Relaxed point defects in TiSn4O10 (P-421m)

Each is one defect in a periodic cell, named by the atoms that it adds and removes. Nearby atoms may have rearranged, and its site needn't be the most stable one. Unless it was free, the lattice is the bulk crystal's, which may come from another functional.

One Ti vacancy (O80Sn32Ti7, charge -4), loosely relaxed in r2SCAN:
119
Lattice="9.4508 0 0 0 9.4508 0 0 0 15.7915" pbc="T T T"
O 3.345 0.928 0.696
O 7.955 0.867 0.674
Ti 4.725 2.362 0.723
O 6.107 3.796 0.696
O 1.496 3.86 0.674
O 3.326 5.689 0.717
O 8.017 5.706 0.696
Ti 0 7.088 0.723
Ti 4.726 7.088 0.661
O 1.434 8.469 0.696
O 6.124 8.487 0.717
Sn 7.088 0 2.268
O 5.632 1.465 2.27
O 3.819 3.26 2.27
Sn 2.363 4.725 2.269
Sn 7.081 4.732 2.285
O 0.898 6.182 2.27
O 5.633 6.18 2.266
O 3.818 7.995 2.266
O 8.553 7.994 2.27
Sn 2.37 9.443 2.285
O 1.001 1.362 2.402
O 8.449 3.362 2.401
Sn 0 2.362 3.739
O 3.369 0.858 3.936
O 7.989 0.9 3.901
Sn 4.725 2.363 3.871
O 1.461 3.825 3.901
O 6.081 3.867 3.936
O 3.283 5.646 3.906
O 7.947 5.73 3.936
Sn -0.001 7.088 3.871
Sn 4.726 7.088 3.853
O 1.504 8.445 3.936
O 6.167 8.53 3.906
Sn 2.354 0.009 5.486
Sn 7.094 0.007 5.484
O 0.916 1.447 5.488
O 5.664 1.466 5.511
O 3.785 3.26 5.511
O 8.534 3.278 5.488
Sn 2.356 4.719 5.484
Sn 7.096 4.717 5.486
O 0.897 6.149 5.511
O 5.641 6.173 5.508
O 3.809 8.003 5.508
O 8.552 8.027 5.511
O 3.284 0.913 7.111
O 8.006 0.918 7.108
Sn -0.001 2.363 7.062
Sn 4.725 2.363 7.091
O 1.444 3.808 7.109
O 6.165 3.813 7.111
O 3.273 5.637 7.105
O 8.001 5.647 7.111
Sn -0.001 7.089 7.091
Sn 4.725 7.089 7.082
O 1.449 8.529 7.111
O 6.176 8.54 7.105
Sn 2.357 0.005 8.709
Sn 7.096 0.009 8.709
O 5.643 1.449 8.697
O 0.912 1.451 8.696
O 3.806 3.278 8.697
O 8.538 3.275 8.696
Sn 2.354 4.718 8.709
Sn 7.092 4.721 8.709
O 0.914 6.17 8.697
O 5.643 6.171 8.688
O 3.806 8.007 8.688
O 8.536 8.007 8.697
O 3.281 0.916 10.296
O 8.003 0.916 10.308
Sn 0 2.363 10.328
Sn 4.725 2.363 10.308
O 1.447 3.811 10.309
O 6.168 3.81 10.296
O 3.277 5.641 10.288
O 8.004 5.645 10.296
Sn -0.001 7.089 10.308
Sn 4.725 7.089 10.295
O 1.447 8.532 10.297
O 6.173 8.537 10.288
Sn 2.361 0.002 11.942
O 0.917 1.446 11.906
O 5.667 1.467 11.882
O 3.783 3.259 11.882
O 8.533 3.28 11.907
Sn 2.378 4.742 11.944
Sn 7.089 4.725 11.941
O 0.896 6.146 11.882
O 5.643 6.171 11.859
O 3.808 8.006 11.859
O 8.554 8.031 11.882
Sn 7.071 9.435 11.944
O 3.361 0.851 13.492
O 7.986 0.899 13.524
Sn 4.725 2.363 13.513
O 1.464 3.827 13.524
O 6.091 3.874 13.492
O 3.287 5.649 13.502
O 7.94 5.722 13.492
Sn 0 7.089 13.513
Sn 4.726 7.088 13.507
O 1.512 8.453 13.491
O 6.164 8.527 13.502
Sn 0.001 2.362 13.593
O 1.068 1.294 14.869
O 8.383 3.43 14.87
Ti 2.304 0.058 15.08
Ti 7.153 0.065 15.124
O 5.673 1.449 15.09
O 3.778 3.277 15.091
Ti 2.298 4.661 15.124
Ti 7.147 4.666 15.081
O 0.914 6.141 15.09
O 5.655 6.159 15.086
O 3.796 8.017 15.087
O 8.536 8.036 15.09

One Ti vacancy (O80Sn32Ti7, charge -3, atomic moments summing to 0.8 μB), loosely relaxed in r2SCAN:
119
Lattice="9.4508 0 0 0 9.4508 0 0 0 15.7915" pbc="T T T"
O 3.336 0.932 0.701
O 7.954 0.866 0.68
Ti 4.725 2.362 0.731
O 6.115 3.793 0.7
O 1.497 3.86 0.68
O 3.329 5.692 0.708
O 8.021 5.699 0.7
Ti 0 7.088 0.731
Ti 4.726 7.088 0.666
O 1.43 8.478 0.701
O 6.122 8.484 0.708
O 5.626 1.461 2.267
O 3.824 3.265 2.267
Sn 2.373 4.736 2.267
Sn 7.07 4.744 2.285
O 0.902 6.187 2.267
O 5.628 6.185 2.266
O 3.823 7.99 2.266
O 8.548 7.989 2.267
Sn 2.382 9.432 2.286
Sn 7.078 9.441 2.267
O 0.991 1.372 2.378
O 8.46 3.352 2.376
Sn 0 2.363 3.769
O 3.349 0.871 3.924
O 7.992 0.904 3.887
Sn 4.725 2.363 3.874
O 1.458 3.822 3.887
O 6.102 3.854 3.923
O 3.282 5.645 3.903
O 7.959 5.711 3.923
Sn 0 7.088 3.874
Sn 4.725 7.088 3.863
O 1.491 8.465 3.923
O 6.168 8.531 3.903
Sn 2.355 0.007 5.49
Sn 7.094 0.007 5.486
O 0.915 1.448 5.482
O 5.662 1.464 5.504
O 3.788 3.262 5.504
O 8.535 3.277 5.482
Sn 2.356 4.719 5.487
Sn 7.095 4.718 5.49
O 0.899 6.152 5.504
O 5.642 6.172 5.503
O 3.808 8.005 5.503
O 8.551 8.025 5.504
O 3.283 0.915 7.106
O 8.007 0.919 7.102
Sn 0 2.363 7.069
Sn 4.725 2.363 7.094
O 1.443 3.807 7.103
O 6.167 3.811 7.106
O 3.274 5.637 7.101
O 8.003 5.646 7.106
Sn 0 7.088 7.094
Sn 4.725 7.088 7.086
O 1.447 8.531 7.106
O 6.176 8.54 7.101
Sn 2.358 0.004 8.709
Sn 7.096 0.009 8.708
O 0.913 1.449 8.697
O 5.644 1.448 8.697
O 3.806 3.278 8.697
O 8.537 3.277 8.697
Sn 2.353 4.717 8.708
Sn 7.092 4.721 8.709
O 0.915 6.169 8.697
O 5.644 6.17 8.689
O 3.806 8.007 8.689
O 8.535 8.007 8.697
O 3.282 0.916 10.3
O 8.002 0.915 10.312
Sn 0 2.363 10.325
Sn 4.725 2.363 10.306
O 1.448 3.811 10.312
O 6.169 3.81 10.3
O 3.278 5.641 10.29
O 8.004 5.645 10.3
Sn 0 7.088 10.306
Sn 4.725 7.088 10.296
O 1.446 8.532 10.3
O 6.172 8.535 10.29
Sn 2.362 0.001 11.937
O 0.917 1.446 11.911
O 5.665 1.465 11.889
O 3.785 3.261 11.889
O 8.533 3.28 11.911
Sn 2.381 4.745 11.94
Sn 7.088 4.725 11.937
O 0.898 6.149 11.889
O 5.643 6.17 11.868
O 3.807 8.006 11.867
O 8.552 8.028 11.889
Sn 7.069 9.432 11.939
O 3.352 0.856 13.502
O 7.985 0.898 13.528
Sn 4.725 2.363 13.511
O 1.465 3.828 13.528
O 6.098 3.87 13.502
O 3.285 5.648 13.512
O 7.944 5.715 13.502
Sn -0.001 7.089 13.511
Sn 4.725 7.088 13.507
O 1.507 8.461 13.502
O 6.166 8.529 13.512
Sn 0 2.363 13.585
O 1.059 1.304 14.884
O 8.392 3.421 14.884
Ti 2.296 0.066 15.069
Ti 7.155 0.067 15.11
O 5.672 1.446 15.097
O 3.779 3.28 15.098
Ti 2.296 4.659 15.11
Ti 7.155 4.658 15.069
O 0.917 6.142 15.097
O 5.659 6.155 15.093
O 3.792 8.021 15.093
O 8.533 8.035 15.097

One Sn vacancy (O80Sn31Ti8, charge -4), loosely relaxed in r2SCAN:
119
Lattice="9.4508 0 0 0 9.4508 0 0 0 15.7915" pbc="T T T"
Ti 9.449 2.365 0.577
O 3.357 0.923 0.719
O 8.028 0.939 0.717
Ti 4.727 2.363 0.722
O 1.422 3.783 0.717
O 6.094 3.799 0.719
O 3.318 5.68 0.716
O 8.01 5.718 0.717
Ti 0.004 7.091 0.721
Ti 4.723 7.088 0.677
O 1.438 8.455 0.72
O 6.132 8.494 0.715
Sn 2.385 4.747 2.248
Sn 7.065 9.426 2.248
Sn 2.356 0.006 2.259
O 0.912 1.449 2.266
O 5.641 1.464 2.274
O 3.81 3.258 2.275
O 8.539 3.273 2.265
Sn 7.094 4.718 2.258
O 0.896 6.17 2.274
O 5.641 6.171 2.287
O 3.81 8.002 2.287
O 8.554 8.002 2.274
Sn 0 2.36 3.83
O 3.285 0.915 3.898
O 7.997 0.908 3.88
Sn 4.726 2.361 3.861
O 1.453 3.814 3.879
O 6.166 3.806 3.897
O 3.28 5.642 3.903
O 8.005 5.645 3.897
Sn 0 7.085 3.861
Sn 4.726 7.085 3.853
O 1.446 8.526 3.897
O 6.17 8.531 3.902
Sn 2.358 0.002 5.48
Sn 7.096 0.006 5.478
O 0.912 1.448 5.486
O 5.643 1.446 5.488
O 3.808 3.276 5.488
O 8.54 3.273 5.486
Sn 2.354 4.715 5.478
Sn 7.094 4.718 5.481
O 0.914 6.168 5.488
O 5.644 6.168 5.488
O 3.808 8.004 5.488
O 8.537 8.004 5.487
O 3.282 0.913 7.086
O 8.004 0.915 7.088
Sn 0.001 2.361 7.111
Sn 4.725 2.361 7.085
O 1.447 3.807 7.089
O 6.168 3.808 7.086
O 3.274 5.636 7.088
O 8.002 5.644 7.086
Sn 0 7.086 7.085
Sn 4.726 7.086 7.086
O 1.449 8.528 7.086
O 6.177 8.536 7.089
Sn 2.352 0.008 8.707
Sn 7.093 0.002 8.709
O 0.912 1.446 8.701
O 5.657 1.457 8.677
O 3.795 3.265 8.678
O 8.538 3.274 8.701
Sn 2.36 4.72 8.708
Sn 7.098 4.713 8.706
O 0.903 6.154 8.678
O 5.64 6.168 8.677
O 3.809 8.002 8.676
O 8.549 8.02 8.678
O 3.353 0.868 10.267
O 7.986 0.9 10.296
Sn 4.725 2.36 10.303
O 1.463 3.822 10.292
O 6.101 3.851 10.268
O 3.279 5.642 10.301
O 7.956 5.715 10.266
Sn 0 7.086 10.303
Sn 4.724 7.085 10.312
O 1.492 8.459 10.268
O 6.169 8.53 10.299
Sn 0 2.359 10.435
O 0.98 1.384 11.814
O 8.48 3.347 11.814
Sn 2.343 0.018 11.923
Sn 7.1 0.01 11.943
O 5.647 1.457 11.9
O 3.803 3.265 11.899
Sn 2.345 4.706 11.942
Sn 7.107 4.705 11.924
O 0.903 6.163 11.899
O 5.652 6.159 11.892
O 3.798 8.014 11.893
O 8.548 8.01 11.899
Sn 4.727 2.364 13.521
O 3.295 5.657 13.512
Sn 0.001 7.088 13.521
Sn 4.724 7.084 13.526
O 6.153 8.512 13.513
O 7.92 0.833 13.58
O 3.309 0.878 13.551
O 6.143 3.847 13.551
O 1.527 3.888 13.582
O 7.966 5.673 13.551
O 1.485 8.504 13.551
Ti 2.3 0.067 15.044
Ti 7.173 0.085 15.006
Ti 2.278 4.639 15.004
Ti 7.153 4.667 15.046
O 5.674 1.445 15.112
O 3.776 3.278 15.112
O 0.916 6.138 15.112
O 5.664 6.145 15.123
O 3.785 8.026 15.123
O 8.536 8.037 15.113
O 1.019 1.342 15.252
O 8.431 3.381 15.253

One Sn vacancy (O80Sn31Ti8, charge -3, atomic moments summing to 0.8 μB), loosely relaxed in r2SCAN:
119
Lattice="9.4508 0 0 0 9.4508 0 0 0 15.7915" pbc="T T T"
Ti 9.45 2.363 0.595
O 3.355 0.924 0.713
O 8.027 0.938 0.712
Ti 4.727 2.363 0.731
O 1.423 3.784 0.713
O 6.096 3.798 0.713
O 3.32 5.682 0.711
O 8.012 5.716 0.712
Ti 0.003 7.09 0.73
Ti 4.724 7.088 0.701
O 1.437 8.457 0.714
O 6.13 8.492 0.711
Sn 2.354 0.008 2.263
O 0.909 1.452 2.261
O 5.638 1.464 2.266
O 3.812 3.259 2.266
O 8.542 3.271 2.261
Sn 2.383 4.744 2.254
Sn 7.097 4.715 2.263
O 0.897 6.173 2.266
O 5.64 6.172 2.282
O 3.811 8.002 2.282
O 8.553 7.999 2.266
Sn 7.068 9.429 2.254
Sn 0 2.361 3.837
O 3.284 0.916 3.891
O 7.997 0.908 3.876
Sn 4.726 2.361 3.866
O 1.453 3.814 3.875
O 6.166 3.806 3.891
O 3.28 5.643 3.896
O 8.005 5.646 3.891
Sn 0 7.086 3.866
Sn 4.726 7.086 3.86
O 1.446 8.527 3.891
O 6.17 8.531 3.896
Sn 2.358 0.003 5.481
Sn 7.096 0.006 5.479
O 0.913 1.448 5.484
O 5.643 1.445 5.486
O 3.808 3.276 5.486
O 8.539 3.274 5.484
Sn 2.355 4.716 5.479
Sn 7.093 4.718 5.481
O 0.915 6.168 5.486
O 5.644 6.167 5.487
O 3.807 8.005 5.487
O 8.536 8.004 5.486
O 3.282 0.914 7.086
O 8.005 0.915 7.089
Sn 0 2.36 7.11
Sn 4.725 2.361 7.087
O 1.446 3.806 7.089
O 6.169 3.808 7.086
O 3.275 5.636 7.088
O 8.003 5.643 7.086
Sn 0 7.086 7.087
Sn 4.726 7.086 7.087
O 1.447 8.529 7.086
O 6.176 8.536 7.089
Sn 2.353 0.007 8.703
Sn 7.093 0.002 8.706
O 0.913 1.446 8.705
O 5.656 1.456 8.682
O 3.795 3.266 8.682
O 8.537 3.275 8.704
Sn 2.359 4.719 8.706
Sn 7.097 4.714 8.704
O 0.904 6.154 8.682
O 5.641 6.168 8.68
O 3.808 8.003 8.679
O 8.547 8.018 8.682
O 3.342 0.874 10.274
O 7.99 0.902 10.302
Sn 4.725 2.36 10.301
O 1.46 3.819 10.3
O 6.109 3.845 10.275
O 3.28 5.642 10.302
O 7.963 5.705 10.274
Sn 0 7.086 10.301
Sn 4.725 7.085 10.306
O 1.486 8.469 10.275
O 6.169 8.53 10.301
Sn -0.001 2.36 10.417
O 0.973 1.39 11.829
O 8.483 3.337 11.828
Sn 2.349 0.011 11.917
Sn 7.095 0.005 11.936
O 5.646 1.454 11.903
O 3.805 3.267 11.902
Sn 2.352 4.713 11.935
Sn 7.101 4.71 11.917
O 0.905 6.165 11.903
O 5.649 6.162 11.899
O 3.801 8.011 11.899
O 8.546 8.008 11.902
Sn 4.727 2.363 13.516
O 3.295 5.657 13.521
Sn 0.001 7.087 13.517
Sn 4.724 7.085 13.527
O 6.154 8.514 13.522
O 7.927 0.839 13.57
O 3.304 0.879 13.552
O 6.147 3.846 13.552
O 1.522 3.883 13.571
O 7.967 5.667 13.552
O 1.484 8.508 13.552
Ti 2.295 0.072 15.042
Ti 7.178 0.089 14.993
Ti 2.273 4.634 14.993
Ti 7.159 4.66 15.043
O 5.676 1.443 15.11
O 3.774 3.28 15.111
O 0.918 6.136 15.111
O 5.665 6.145 15.13
O 3.785 8.027 15.13
O 8.533 8.038 15.111
O 1.017 1.344 15.255
O 8.434 3.379 15.256

One interstitial O atom (O81Sn32Ti8, charge -2), loosely relaxed in r2SCAN:
121
Lattice="9.4508 0 0 0 9.4508 0 0 0 15.7915" pbc="T T T"
O 3.145 1.092 0.41
O 8.097 0.897 0.639
O 6.088 3.849 0.607
Ti 0.043 2.36 0.721
O 1.455 3.759 0.681
O 3.323 5.64 0.668
O 8.023 5.65 0.717
Ti 0.021 7.081 0.735
Ti 4.719 7.068 0.742
O 1.437 8.526 0.749
O 6.152 8.525 0.715
Ti 4.79 2.165 0.885
O 4.492 0.772 2.23
O 0.955 1.45 2.228
O 6.296 2.033 2.244
O 3.851 3.303 2.249
O 0.911 6.16 2.24
O 5.656 6.15 2.241
O 3.74 7.812 2.246
O 8.525 8.01 2.236
Sn 2.524 0.075 2.287
Sn 7.068 0.091 2.277
O 8.648 3.289 2.252
Sn 7.055 4.597 2.28
Sn 2.389 4.721 2.273
Sn 4.742 2.274 3.807
Sn 9.444 7.098 3.839
O 8.094 0.851 3.919
Sn 0.056 2.322 3.872
O 1.463 3.794 3.888
O 3.288 5.632 3.9
O 8.005 5.631 3.865
Sn 4.759 7.049 3.861
O 1.466 8.523 3.86
O 6.17 8.548 3.871
O 6.079 3.889 3.954
O 3.041 1.11 4.081
O 5.649 1.412 5.462
O 3.85 3.294 5.492
O 8.532 3.281 5.466
Sn 2.381 4.7 5.485
Sn 7.091 4.733 5.485
O 0.92 6.153 5.475
O 5.665 6.204 5.514
O 3.809 8.011 5.466
O 8.536 7.977 5.499
Sn 2.305 9.413 5.52
Sn 7.106 9.428 5.491
O 0.832 1.393 5.554
O 3.266 0.896 7.119
O 7.967 0.924 7.116
Sn 4.717 2.343 7.068
Sn 9.408 2.377 7.096
O 1.435 3.798 7.097
O 6.181 3.783 7.101
O 3.261 5.649 7.104
O 8.002 5.621 7.111
Sn 0.001 7.046 7.089
Sn 4.698 7.104 7.087
O 1.442 8.489 7.13
O 6.161 8.528 7.1
Sn 2.345 0.002 8.717
O 0.887 1.436 8.695
O 5.622 1.432 8.702
O 3.807 3.272 8.691
O 8.518 3.285 8.714
Sn 2.356 4.705 8.705
Sn 7.057 4.717 8.71
O 0.901 6.142 8.712
O 5.62 6.167 8.691
O 3.795 8.006 8.71
O 8.522 7.99 8.69
Sn 7.069 9.436 8.71
O 3.253 0.923 10.311
O 7.988 0.903 10.309
Sn 9.436 2.348 10.307
Sn 4.708 2.355 10.314
O 1.446 3.78 10.307
O 6.145 3.804 10.312
O 3.271 5.624 10.305
O 7.971 5.642 10.309
Sn 4.709 7.073 10.309
Sn 9.426 7.079 10.308
O 1.424 8.527 10.307
O 6.16 8.514 10.31
Sn 2.339 0.002 11.927
O 0.886 1.443 11.909
O 5.634 1.433 11.908
O 3.809 3.27 11.923
O 8.51 3.283 11.889
Sn 2.358 4.705 11.928
Sn 7.055 4.721 11.939
O 0.908 6.144 11.888
O 5.619 6.169 11.915
O 3.79 8.003 11.894
O 8.521 7.99 11.912
Sn 7.074 9.433 11.932
O 3.264 0.884 13.506
O 7.965 0.909 13.53
Sn 9.406 2.385 13.512
O 1.441 3.816 13.533
O 6.187 3.797 13.542
O 3.256 5.636 13.526
O 7.99 5.62 13.521
Sn 0.007 7.045 13.52
Sn 4.696 7.11 13.524
O 1.433 8.519 13.498
O 6.172 8.541 13.539
Sn 4.729 2.329 13.556
O 0.868 1.404 15.042
O 5.68 1.389 15.129
O 3.802 3.318 15.077
O 8.514 3.315 15.119
Ti 2.465 4.628 15.061
Ti 7.074 4.745 15.102
O 0.94 6.156 15.12
O 5.675 6.181 15.075
O 3.772 8.024 15.122
O 8.511 8.009 15.087
Ti 2.291 9.432 15.067
Ti 7.116 9.428 15.082

One interstitial O atom (O81Sn32Ti8, charge -1, atomic moments summing to 0.9 μB), loosely relaxed in r2SCAN:
121
Lattice="9.4508 0 0 0 9.4508 0 0 0 15.7915" pbc="T T T"
O 3.103 1.055 0.546
O 6.228 8.378 0.63
O 8.015 0.913 0.691
Ti 0.009 2.319 0.729
O 1.418 3.751 0.684
O 6.124 3.815 0.668
O 3.317 5.609 0.69
O 8.018 5.655 0.695
Ti 0.018 7.038 0.732
Ti 4.734 7.027 0.723
O 1.411 8.504 0.717
Ti 4.809 2.205 0.83
O 4.868 0.623 1.847
O 0.92 1.454 2.243
O 0.912 6.171 2.247
O 3.743 7.873 2.241
O 8.514 7.985 2.236
Sn 2.449 0.032 2.255
Sn 7.032 0.011 2.269
O 3.814 3.221 2.261
O 8.564 3.267 2.256
Sn 2.361 4.688 2.274
Sn 7.081 4.694 2.289
O 5.639 6.183 2.251
O 6.167 1.99 2.457
Sn 9.445 7.132 3.85
O 8.087 0.816 3.903
O 3.279 0.962 3.92
Sn 9.448 2.332 3.868
Sn 4.735 2.425 3.911
O 1.434 3.793 3.89
O 3.291 5.6 3.888
O 8.036 5.647 3.878
Sn 4.717 7.062 3.873
O 1.454 8.565 3.863
O 6.132 8.553 3.886
O 6.073 3.989 3.957
Sn 2.354 0.012 5.486
O 0.918 1.462 5.507
O 5.668 1.479 5.494
O 3.782 3.283 5.528
O 8.503 3.27 5.471
Sn 2.339 4.729 5.493
Sn 7.11 4.776 5.508
O 0.923 6.197 5.472
O 5.669 6.235 5.515
O 3.779 7.997 5.476
O 8.513 7.985 5.5
Sn 7.085 9.449 5.491
O 3.295 0.909 7.102
O 8 0.914 7.103
Sn 4.733 2.369 7.107
Sn 9.424 2.377 7.089
O 1.41 3.832 7.103
O 6.165 3.831 7.102
O 3.268 5.648 7.099
O 8.028 5.639 7.122
Sn 0.01 7.093 7.092
Sn 4.701 7.111 7.095
O 1.439 8.546 7.096
O 6.141 8.564 7.103
Sn 2.349 0.013 8.704
Sn 7.079 0.001 8.709
O 0.907 1.458 8.691
O 5.645 1.459 8.716
O 3.796 3.279 8.707
O 8.508 3.278 8.706
Sn 2.354 4.727 8.708
Sn 7.068 4.731 8.716
O 0.92 6.181 8.707
O 5.631 6.184 8.696
O 3.784 8.006 8.71
O 8.523 8.004 8.695
O 3.266 0.922 10.307
O 7.999 0.905 10.313
Sn 4.712 2.364 10.323
Sn 9.435 2.359 10.304
O 1.437 3.799 10.307
O 6.147 3.816 10.318
O 3.276 5.627 10.316
O 7.988 5.644 10.314
Sn 4.709 7.082 10.31
Sn 9.436 7.089 10.308
O 1.426 8.543 10.305
O 6.158 8.525 10.306
Sn 2.345 0.009 11.921
O 5.63 1.426 11.913
O 0.898 1.45 11.907
O 3.801 3.264 11.932
O 8.512 3.285 11.899
Sn 2.354 4.703 11.93
Sn 7.063 4.73 11.936
O 0.912 6.149 11.895
O 5.62 6.17 11.917
O 3.787 8.005 11.905
O 8.521 7.984 11.916
Sn 7.075 9.43 11.925
O 3.247 0.882 13.539
O 7.972 0.892 13.526
Sn 4.724 2.321 13.546
Sn 9.408 2.366 13.509
O 1.442 3.801 13.544
O 6.183 3.793 13.543
O 3.248 5.621 13.542
O 7.985 5.616 13.541
Sn 0.008 7.042 13.517
Sn 4.69 7.093 13.522
O 1.44 8.519 13.508
O 6.17 8.523 13.538
O 0.85 1.386 15.069
O 5.676 1.381 15.106
O 3.792 3.281 15.096
O 8.491 3.295 15.11
Ti 2.444 4.611 15.065
Ti 7.074 4.688 15.079
O 0.937 6.136 15.119
O 5.632 6.118 15.073
O 3.764 8.021 15.128
O 8.539 8.023 15.075
Ti 2.299 9.4 15.058
Ti 7.124 9.374 15.062

One interstitial Ti atom (O80Sn32Ti9, charge +4), loosely relaxed in r2SCAN:
121
Lattice="9.4508 0 0 0 9.4508 0 0 0 15.7915" pbc="T T T"
O 8.147 0.791 0.591
O 1.3 8.66 0.59
O 3.346 0.926 0.732
O 6.119 3.802 0.697
O 1.422 3.875 0.729
O 3.332 5.649 0.696
O 8.028 5.577 0.728
O 6.103 8.525 0.732
Ti 4.761 2.459 0.833
Ti 0.032 2.663 0.82
Ti 9.419 6.79 0.819
Ti 4.691 6.993 0.832
O 0.893 1.514 2.192
O 5.692 1.482 2.207
O 8.556 7.937 2.193
O 3.757 7.969 2.207
Sn 2.324 0.036 2.297
O 3.831 3.254 2.256
O 8.504 3.268 2.267
Sn 2.416 4.739 2.332
Sn 7.034 4.714 2.333
O 0.947 6.186 2.267
O 5.619 6.198 2.256
Sn 7.125 9.416 2.297
O 3.291 0.903 3.863
O 8.033 0.895 3.855
Sn 0.022 2.343 3.909
Sn 4.743 2.323 3.92
O 1.446 3.812 3.862
O 6.141 3.801 3.89
O 8.004 5.64 3.862
O 3.309 5.65 3.89
Sn 4.706 7.129 3.919
Sn 9.428 7.109 3.909
O 6.158 8.549 3.863
O 1.416 8.558 3.855
Sn 2.354 0.002 5.512
Sn 7.095 0 5.512
O 0.927 1.448 5.49
O 5.659 1.437 5.496
O 3.796 3.264 5.473
O 8.521 3.272 5.464
Sn 2.362 4.719 5.507
Sn 7.087 4.733 5.507
O 0.929 6.181 5.464
O 5.653 6.189 5.473
O 3.79 8.016 5.495
O 8.522 8.005 5.489
O 3.287 0.92 7.092
O 8.014 0.912 7.102
Sn 4.718 2.369 7.102
Sn 9.437 2.372 7.097
O 1.431 3.815 7.091
O 6.154 3.818 7.09
O 3.296 5.635 7.089
O 8.019 5.638 7.09
Sn 0.013 7.081 7.097
Sn 4.731 7.084 7.103
O 1.436 8.541 7.102
O 6.163 8.533 7.093
Sn 2.366 0.019 8.7
O 5.653 1.433 8.699
O 0.933 1.462 8.696
O 3.794 3.257 8.715
O 8.514 3.279 8.703
Sn 2.372 4.72 8.687
Sn 7.078 4.734 8.688
O 0.936 6.175 8.703
O 5.656 6.196 8.714
O 3.797 8.02 8.699
O 8.517 7.991 8.696
Sn 7.084 9.435 8.7
O 8.047 0.893 10.317
Sn 4.743 2.326 10.289
Sn 0.008 2.365 10.274
O 1.429 3.821 10.311
O 6.146 3.809 10.295
O 3.305 5.643 10.295
O 8.022 5.633 10.311
Sn 4.708 7.126 10.288
Sn 9.443 7.088 10.274
O 1.403 8.56 10.317
O 3.289 0.894 10.352
O 6.162 8.558 10.353
Sn 7.155 0.009 11.91
O 3.804 3.27 11.899
O 8.464 3.253 11.893
Sn 2.39 4.725 11.858
Sn 7.061 4.727 11.857
O 0.987 6.2 11.893
O 5.647 6.182 11.899
Sn 2.296 9.444 11.909
O 0.908 1.485 11.952
O 5.731 1.484 11.96
O 3.72 7.968 11.96
O 8.542 7.967 11.953
O 3.325 0.886 13.503
Sn 4.723 2.42 13.472
Sn 9.425 2.491 13.474
O 1.452 3.896 13.537
O 7.999 5.557 13.537
Sn 0.026 6.961 13.474
Sn 4.728 7.031 13.472
O 6.126 8.567 13.503
O 6.163 3.854 13.551
O 3.287 5.598 13.551
O 8.151 0.766 13.722
O 1.299 8.686 13.722
Ti 2.759 0.032 15.031
Ti 2.444 4.702 14.995
Ti 7.009 4.749 14.995
Ti 6.69 9.419 15.032
O 5.604 1.436 15.072
O 1.017 1.553 15.066
O 3.763 3.287 15.093
O 8.492 3.301 15.114
O 0.958 6.151 15.114
O 5.688 6.165 15.093
O 8.434 7.899 15.067
O 3.847 8.016 15.072
Ti 9.449 0.002 15.272

One interstitial Sn atom (O80Sn33Ti8, charge +4), loosely relaxed in r2SCAN:
121
Lattice="9.4508 0 0 0 9.4508 0 0 0 15.7915" pbc="T T T"
O 8.034 0.833 0.581
O 1.411 8.617 0.582
O 6.12 3.795 0.697
O 1.416 3.899 0.747
O 8.035 5.554 0.746
O 3.33 5.656 0.696
O 3.373 0.939 0.758
Ti 0.031 2.696 0.822
Ti 9.422 6.759 0.822
Ti 4.701 6.99 0.85
O 6.075 8.512 0.76
Ti 4.75 2.462 0.85
O 0.868 1.498 2.171
O 5.688 1.493 2.218
O 3.761 7.957 2.218
O 8.58 7.953 2.173
Sn 2.31 0.02 2.294
O 3.832 3.27 2.263
O 8.506 3.27 2.285
Sn 7.032 4.702 2.345
Sn 2.419 4.752 2.345
O 0.946 6.183 2.286
O 5.618 6.182 2.263
Sn 7.139 9.432 2.295
O 3.278 0.906 3.856
O 8.039 0.894 3.866
Sn 0.028 2.339 3.911
Sn 4.735 2.319 3.926
O 1.455 3.803 3.865
O 6.136 3.798 3.902
O 7.995 5.649 3.866
O 3.314 5.654 3.902
Sn 4.714 7.133 3.926
Sn 9.421 7.114 3.911
O 6.172 8.546 3.857
O 1.41 8.559 3.866
Sn 2.357 0.004 5.512
O 0.93 1.45 5.495
O 5.652 1.43 5.498
O 3.793 3.262 5.479
O 8.525 3.276 5.463
Sn 2.36 4.719 5.511
Sn 7.089 4.733 5.511
O 0.925 6.177 5.463
O 5.657 6.191 5.48
O 3.797 8.022 5.498
O 8.519 8.003 5.495
Sn 7.093 9.449 5.512
O 3.287 0.919 7.095
O 8.011 0.916 7.1
Sn 4.719 2.368 7.104
Sn 9.433 2.375 7.097
O 1.427 3.817 7.094
O 6.157 3.815 7.092
O 3.293 5.637 7.092
O 8.023 5.636 7.093
Sn 0.017 7.078 7.096
Sn 4.731 7.085 7.104
O 1.439 8.537 7.1
O 6.163 8.534 7.096
Sn 2.364 0.015 8.698
O 5.652 1.431 8.699
O 0.932 1.458 8.69
O 3.792 3.256 8.713
O 8.516 3.276 8.707
Sn 2.368 4.719 8.688
Sn 7.082 4.734 8.689
O 0.934 6.177 8.708
O 5.658 6.197 8.713
O 3.798 8.021 8.7
O 8.518 7.994 8.691
Sn 7.087 9.438 8.699
O 3.283 0.895 10.349
O 8.05 0.889 10.317
Sn 4.739 2.324 10.285
Sn 0.017 2.355 10.274
O 1.436 3.815 10.311
O 6.139 3.806 10.287
O 3.311 5.646 10.287
O 8.015 5.638 10.312
Sn 4.712 7.128 10.286
Sn 9.433 7.098 10.274
O 1.4 8.564 10.317
O 6.167 8.557 10.349
Sn 2.4 4.738 11.849
Sn 7.051 4.714 11.849
Sn 7.149 0.01 11.908
O 3.8 3.276 11.891
O 8.464 3.258 11.873
O 0.988 6.195 11.873
O 5.651 6.176 11.892
Sn 2.302 9.442 11.908
O 0.906 1.485 11.965
O 5.72 1.485 11.955
O 3.73 7.967 11.955
O 8.545 7.968 11.966
O 3.321 0.879 13.499
Sn 4.702 2.422 13.464
Sn 9.434 2.551 13.463
O 1.457 3.932 13.523
O 7.994 5.52 13.523
Sn 0.018 6.901 13.463
Sn 4.749 7.03 13.464
O 6.13 8.573 13.499
O 6.154 3.844 13.552
O 3.298 5.608 13.551
O 8.111 0.815 13.693
O 1.339 8.639 13.694
Ti 2.46 4.717 15
Ti 6.993 4.736 15.001
Ti 2.826 0.029 15.063
O 5.544 1.425 15.07
O 1.052 1.645 15.069
O 3.754 3.294 15.094
O 8.491 3.321 15.11
O 0.96 6.131 15.11
O 5.696 6.158 15.094
O 8.398 7.806 15.069
O 3.905 8.027 15.069
Ti 6.623 9.423 15.065
Sn 9.449 0.001 15.153
